Relaxed structures: P6422 TaSi2(10-11) on Cmcm ZrSi(010)

3 cells of TaSi2(10-11) on 8 of ZrSi(010), with [01-1-1] along [101]; the film is strained by +4.9% and −2.8% in the plane and +0.2% along its normal. The learned potential PET-MAD placed the film on the substrate, for up to three pairs of terminations. DFT then relaxed up to 6 Å on each side of the interface, with the rest of the substrate held and the rest of the film rigid, and the same atoms of each slab alone.

The strained slab of P6422 TaSi2(10-11) alone (72 Si and 36 Ta atoms), relaxed in r2SCAN+rVV10:
108
Lattice="7.5011 7.5257 0 -7.5011 7.5257 0 0 0 26.88" pbc="T T F"
Si -0.879 5.232 6.662
Si 4.121 5.232 6.662
Si 1.621 12.757 6.662
Si -6.775 7.407 6.859
Si -1.774 7.407 6.859
Si 3.227 7.407 6.859
Si 1.896 2.317 7.421
Si -0.604 9.843 7.421
Si 4.397 9.843 7.421
Ta -4.249 7.707 7.984
Ta 0.751 7.707 7.984
Ta 5.752 7.707 7.984
Si -4.087 5.21 8.12
Si 0.914 5.21 8.12
Si -1.586 12.736 8.12
Ta -0.529 3.099 8.528
Ta -3.03 10.625 8.528
Ta 1.971 10.625 8.528
Si 0.805 0.949 9.154
Ta -1.73 5.914 9.183
Ta 3.27 5.914 9.183
Si -1.696 8.475 9.154
Si 3.305 8.475 9.154
Ta 0.77 13.44 9.183
Si -2.983 3.698 9.614
Si 2.018 3.698 9.614
Si -0.482 11.224 9.614
Si -4.314 9.117 10.249
Si 0.687 9.117 10.249
Si 5.687 9.117 10.249
Si -4.327 6.634 10.326
Si 0.673 6.633 10.326
Si 5.674 6.633 10.326
Si -0.504 4.504 10.933
Si -3.005 12.03 10.933
Si 1.996 12.03 10.933
Si -6.644 7.306 11.44
Si -1.643 7.306 11.44
Si 3.358 7.306 11.44
Ta 0.768 2.344 11.455
Ta -1.732 9.869 11.455
Ta 3.268 9.869 11.455
Ta -3.005 5.183 12.05
Ta 1.996 5.183 12.05
Ta -0.505 12.709 12.05
Ta -4.227 8.025 12.636
Ta 0.773 8.025 12.636
Ta 5.774 8.025 12.636
Si -1.651 3.053 12.664
Si -4.151 10.578 12.664
Si 0.85 10.578 12.664
Si -5.501 5.867 13.172
Si -0.501 5.867 13.172
Si 4.5 5.867 13.172
Si 0.703 1.24 13.817
Si 0.701 3.74 13.789
Si -1.798 8.766 13.817
Si 3.203 8.766 13.817
Si -1.8 11.265 13.789
Si 3.201 11.265 13.789
Si -2.999 6.631 14.429
Si 2.002 6.631 14.429
Si -0.498 14.157 14.429
Si -1.663 1.922 14.916
Ta -1.726 4.469 14.923
Ta 3.275 4.469 14.923
Si -4.163 9.447 14.916
Si 0.838 9.447 14.916
Ta 0.775 11.995 14.923
Ta -5.489 7.316 15.52
Ta -0.488 7.316 15.52
Ta 4.513 7.316 15.52
Ta 0.764 2.622 16.128
Ta -1.736 10.148 16.128
Ta 3.265 10.148 16.128
Si -4.142 5.173 16.17
Si 0.859 5.173 16.17
Si -1.642 12.699 16.17
Si -3.018 8.003 16.63
Si 1.983 8.003 16.63
Si 6.984 8.003 16.63
Si -1.791 3.377 17.241
Si 3.209 3.377 17.241
Si -1.777 5.873 17.239
Si 3.223 5.873 17.239
Si 0.709 10.903 17.241
Si 0.723 13.399 17.239
Si -5.505 8.782 17.987
Si -0.504 8.782 17.987
Si 4.496 8.782 17.987
Ta -4.216 6.591 18.4
Ta 0.785 6.591 18.4
Ta 5.786 6.591 18.4
Si 0.844 4.105 18.821
Si -1.657 11.63 18.821
Si 3.344 11.63 18.821
Ta -0.5 1.939 18.918
Ta -3.001 9.465 18.918
Ta 2 9.465 18.918
Ta -1.651 4.735 19.474
Ta 3.35 4.735 19.474
Si -6.804 7.253 19.549
Si -1.803 7.253 19.549
Si 3.197 7.253 19.549
Ta 0.85 12.26 19.474
Si 2.102 2.547 20.128
Si -0.399 10.073 20.128
Si 4.602 10.073 20.128
